Relaxed structures: Ba2Ga3Si

In Ba2Ga3Si, a fraction x of the Ga atoms was replaced by In. Every composition used one cell of 12 atoms with 6 of these sites, and the atoms and the lattice relaxed.

Ba2Ga3Si (Amm2), relaxed in r2SCAN (our DFT code) (doubtful: two programs disagree under PBEsol):
{"group": "Amm2", "cell": {"a": 10.316, "b": 4.327, "c": 7.483}, "sites": [["Ba", "4c", 0.25, 0, 0], ["Ga", "2a", 0, 0, 0.3333], ["Ga", "2a", 0, 0, 0.6668], ["Ga", "2b", 0.5, 0, 0.6669], ["Si", "2b", 0.5, 0, 0.333]]}

Ba2Ga3Si (Amm2), relaxed in PBEsol (our DFT code) (doubtful: two programs disagree under PBEsol):
{"group": "Amm2", "cell": {"a": 10.092, "b": 4.3, "c": 7.432}, "sites": [["Ba", "4c", 0.2507, 0, 0], ["Ga", "2a", 0, 0, 0.3332], ["Ga", "2a", 0, 0, 0.6669], ["Ga", "2b", 0.5, 0, 0.667], ["Si", "2b", 0.5, 0, 0.3329]]}

Ba2Ga3Si (Amm2), relaxed in r2SCAN+SOC (our DFT code):
{"group": "Amm2", "cell": {"a": 10.32, "b": 4.326, "c": 7.481}, "sites": [["Ba", "4c", 0.2494, 0, 0], ["Ga", "2a", 0, 0, 0.3332], ["Ga", "2a", 0, 0, 0.6668], ["Ga", "2b", 0.5, 0, 0.6669], ["Si", "2b", 0.5, 0, 0.3331]]}

Ba2Ga3Si (Amm2), relaxed in HSE06 (our DFT code):
{"group": "Amm2", "cell": {"a": 10.305, "b": 4.341, "c": 7.51}, "sites": [["Ba", "4c", 0.2502, 0, 0], ["Ga", "2a", 0, 0, 0.3333], ["Ga", "2a", 0, 0, 0.6669], ["Ga", "2b", 0.5, 0, 0.6669], ["Si", "2b", 0.5, 0, 0.333]]}

Ba2Ga3Si (Amm2), relaxed in WC (SIESTA):
{"group": "Amm2", "cell": {"a": 10.047, "b": 4.33, "c": 7.48}, "sites": [["Ba", "4c", 0.2498, 0, 0], ["Ga", "2a", 0, 0, 0.3332], ["Ga", "2a", 0, 0, 0.6669], ["Ga", "2b", 0.5, 0, 0.667], ["Si", "2b", 0.5, 0, 0.3328]]}

Ba4InGa5Si2 (Imm2), relaxed in PBEsol (our DFT code):
{"group": "Imm2", "cell": {"a": 4.351, "b": 20.214, "c": 7.588}, "sites": [["Ba", "4d", 0, 0.1289, 0.0039], ["Ba", "4d", 0, 0.3736, 0.9932], ["Ga", "2a", 0, 0, 0.3189], ["Ga", "2b", 0, 0.5, 0.351], ["Ga", "2b", 0, 0.5, 0.6704], ["Ga", "4d", 0, 0.2403, 0.667], ["In", "2a", 0, 0, 0.6651], ["Si", "4d", 0, 0.2475, 0.3333]]}

Ba4InGa5Si2 (Imm2), relaxed in HSE06 (our DFT code):
{"group": "Imm2", "cell": {"a": 4.39, "b": 20.655, "c": 7.681}, "sites": [["Ba", "4d", 0, 0.1297, 0.0034], ["Ba", "4d", 0, 0.374, 0.9928], ["Ga", "2a", 0, 0, 0.3192], ["Ga", "2b", 0, 0.5, 0.3509], ["Ga", "2b", 0, 0.5, 0.6695], ["Ga", "4d", 0, 0.2369, 0.6674], ["In", "2a", 0, 0, 0.6659], ["Si", "4d", 0, 0.2455, 0.3337]]}

Ba4In3Ga3Si2 (Imm2), unstable to distortion according to a learned potential, relaxed in PBEsol (our DFT code) (doubtful: two programs disagree under PBEsol):
{"group": "Imm2", "cell": {"a": 4.488, "b": 20.218, "c": 7.81}, "sites": [["Ba", "4d", 0, 0.125, 0.9999], ["Ba", "4d", 0, 0.3782, 0.9984], ["Ga", "2a", 0, 0, 0.32], ["Ga", "2b", 0, 0.5, 0.3494], ["Ga", "2b", 0, 0.5, 0.6674], ["In", "2a", 0, 0, 0.6672], ["In", "4d", 0, 0.2426, 0.3326], ["Si", "4d", 0, 0.241, 0.6671]]}

Ba4In3Ga3Si2 (Imm2), unstable to distortion according to a learned potential, relaxed in vdW-DF2 (VASP):
{"group": "Imm2", "cell": {"a": 4.705, "b": 21.054, "c": 8.275}, "sites": [["Ba", "4d", 0, 0.1213, 0.9973], ["Ba", "4d", 0, 0.3722, 0.0045], ["Ga", "2a", 0, 0, 0.3335], ["Ga", "2a", 0, 0, 0.6472], ["Ga", "2b", 0, 0.5, 0.6811], ["In", "2b", 0, 0.5, 0.3294], ["In", "4d", 0, 0.266, 0.6695], ["Si", "4d", 0, 0.2635, 0.3332]]}

Ba4In3Ga3Si2 (Imm2), unstable to distortion according to a learned potential, relaxed in r2SCAN+SOC (our DFT code):
{"group": "Imm2", "cell": {"a": 4.513, "b": 20.753, "c": 7.874}, "sites": [["Ba", "4d", 0, 0.1248, 0.9996], ["Ba", "4d", 0, 0.3787, 0.999], ["Ga", "2a", 0, 0, 0.3202], ["Ga", "2b", 0, 0.5, 0.3499], ["Ga", "2b", 0, 0.5, 0.667], ["In", "2a", 0, 0, 0.6679], ["In", "4d", 0, 0.2412, 0.3324], ["Si", "4d", 0, 0.2417, 0.6665]]}

Ba4In3Ga3Si2 (Imm2), unstable to distortion according to a learned potential, relaxed in HSE06 (our DFT code):
{"group": "Imm2", "cell": {"a": 4.516, "b": 20.71, "c": 7.911}, "sites": [["Ba", "4d", 0, 0.1211, 0.0001], ["Ba", "4d", 0, 0.3747, 0.0013], ["Ga", "2a", 0, 0, 0.3336], ["Ga", "2a", 0, 0, 0.6496], ["Ga", "2b", 0, 0.5, 0.6787], ["In", "2b", 0, 0.5, 0.3322], ["In", "4d", 0, 0.2602, 0.6679], ["Si", "4d", 0, 0.2599, 0.3336]]}

Ba4In3Ga3Si2 (Imm2), unstable to distortion according to a learned potential, relaxed in WC (SIESTA):
{"group": "Imm2", "cell": {"a": 4.507, "b": 20.173, "c": 7.873}, "sites": [["Ba", "4d", 0, 0.125, 0.0007], ["Ba", "4d", 0, 0.3791, 0.0012], ["Ga", "2a", 0, 0, 0.68], ["Ga", "2b", 0, 0.5, 0.3333], ["Ga", "2b", 0, 0.5, 0.6498], ["In", "2a", 0, 0, 0.3321], ["In", "4d", 0, 0.2402, 0.6678], ["Si", "4d", 0, 0.238, 0.3327]]}

Ba4In5GaSi2 (Imm2), unstable to distortion according to a learned potential, relaxed in PBEsol (our DFT code) (doubtful: two programs disagree under PBEsol):
{"group": "Imm2", "cell": {"a": 4.612, "b": 20.225, "c": 8.044}, "sites": [["Ba", "4d", 0, 0.1293, 0.0061], ["Ba", "4d", 0, 0.3756, 0.9911], ["Ga", "2b", 0, 0.5, 0.6687], ["In", "2a", 0, 0, 0.3201], ["In", "2a", 0, 0, 0.6657], ["In", "2b", 0, 0.5, 0.3485], ["In", "4d", 0, 0.2375, 0.6678], ["Si", "4d", 0, 0.2421, 0.3333]]}

Ba4In5GaSi2 (Imm2), unstable to distortion according to a learned potential, relaxed in HSE06 (our DFT code):
{"group": "Imm2", "cell": {"a": 4.637, "b": 20.748, "c": 8.143}, "sites": [["Ba", "4d", 0, 0.1295, 0.9937], ["Ba", "4d", 0, 0.3761, 0.0096], ["Ga", "2b", 0, 0.5, 0.3327], ["In", "2a", 0, 0, 0.3346], ["In", "2a", 0, 0, 0.6796], ["In", "2b", 0, 0.5, 0.6514], ["In", "4d", 0, 0.235, 0.3316], ["Si", "4d", 0, 0.2407, 0.666]]}

Ba2In3Si (Amm2), relaxed in r2SCAN (our DFT code) (doubtful: two programs disagree under PBEsol):
{"group": "Amm2", "cell": {"a": 10.373, "b": 4.749, "c": 8.176}, "sites": [["Ba", "4c", 0.2546, 0, 0.0004], ["In", "2a", 0, 0, 0.3332], ["In", "2a", 0, 0, 0.6675], ["In", "2b", 0.5, 0, 0.6665], ["Si", "2b", 0.5, 0, 0.332]]}

Ba2In3Si (Amm2), relaxed in PBEsol (our DFT code) (doubtful: two programs disagree under PBEsol):
{"group": "Amm2", "cell": {"a": 10.093, "b": 4.711, "c": 8.114}, "sites": [["Ba", "4c", 0.2552, 0, 0.0004], ["In", "2a", 0, 0, 0.3332], ["In", "2a", 0, 0, 0.6674], ["In", "2b", 0.5, 0, 0.6666], ["Si", "2b", 0.5, 0, 0.3321]]}

Ba2In3Si (Amm2), relaxed in vdW-DF2 (VASP):
{"group": "Amm2", "cell": {"a": 10.463, "b": 4.982, "c": 8.536}, "sites": [["Ba", "4c", 0.2569, 0, 0.0009], ["In", "2a", 0, 0, 0.3332], ["In", "2a", 0, 0, 0.6679], ["In", "2b", 0.5, 0, 0.667], ["Si", "2b", 0.5, 0, 0.3301]]}

Ba2In3Si (Amm2), relaxed in HSE06 (our DFT code):
{"group": "Amm2", "cell": {"a": 10.367, "b": 4.752, "c": 8.176}, "sites": [["Ba", "4c", 0.2541, 0, 0.0005], ["In", "2a", 0, 0, 0.3331], ["In", "2a", 0, 0, 0.6676], ["In", "2b", 0.5, 0, 0.6665], ["Si", "2b", 0.5, 0, 0.3319]]}
